Relaxed surfaces of Ga8BiAs7 (F-43m)

Miller indices refer to the conventional cell with roughly a = 11.7 Å. A slab's termination, or an adsorbate's site, needn't be the most stable one. Unless it was free, the lattice is the bulk crystal's, which may come from another functional.

A (111) slab (28 As, 4 Bi and 32 Ga atoms), relaxed in r2SCAN with the first 16 atoms held:
64
Lattice="8.1368 0 0 0 14.0934 0 0 0 27.7474" pbc="T T F"
Ga 4.068 0.008 13.874
Ga 2.041 3.519 13.874
Ga 6.096 3.519 13.874
Ga 0 7.054 13.874
Ga 2.027 10.566 13.874
Ga 6.109 10.566 13.874
Ga 0 0 13.995
Ga 4.068 7.047 13.995
As 0 2.348 14.702
As 4.068 2.349 14.701
As 2.035 5.873 14.702
As 6.102 5.873 14.702
As 0 9.396 14.701
As 4.068 9.395 14.702
As 2.034 12.919 14.702
As 6.103 12.919 14.702
Ga 0.17 9.255 7.845
Ga 3.87 2.089 7.883
As 6.032 8.381 7.942
As 5.714 0.526 8.012
As 1.615 1.293 8.031
As 8.124 4.413 8.044
As 4.101 4.596 8.025
Ga 1.922 5.868 7.966
Ga 6.281 5.972 7.954
As 2.345 8.242 7.994
As 0.069 11.69 7.952
Ga 2.167 12.995 7.996
As 4.526 12.398 8.051
Ga 5.838 1.16 10.406
Ga 1.939 8.305 10.444
Ga 6.26 8.34 10.409
Ga 0.046 11.561 10.396
Ga 2.049 1.262 10.468
Ga 4.071 4.529 10.52
Ga 8.113 4.685 10.523
Ga 4.134 11.858 10.463
As 6.102 3.449 11.365
As 2.009 3.529 11.403
As 0.009 7.055 11.384
Bi 4.117 7.054 11.355
As 2.112 10.592 11.358
As 6.124 10.599 11.373
Bi 8.042 14.054 11.352
As 3.963 0.019 11.463
Ga 5.993 12.757 17.018
Ga 6.176 5.767 17.086
Ga 4.097 9.229 17.107
Ga 0.051 2.201 17.197
Ga 3.97 2.302 17.234
Ga 2.127 5.944 17.204
Ga 1.87 13.139 17.189
Ga 0.031 9.373 17.262
As 6.105 1.036 17.909
As 4.118 4.713 18.003
As 6.098 8.113 17.998
As 8.065 11.815 18.032
As 2.086 8.236 18.142
As 2.031 1.211 18.274
Bi 0.058 4.647 18.559
Bi 3.97 11.709 18.589
Ga 6.36 13.156 19.542
Ga 5.658 5.96 19.835
Ga 4.09 8.828 20.007
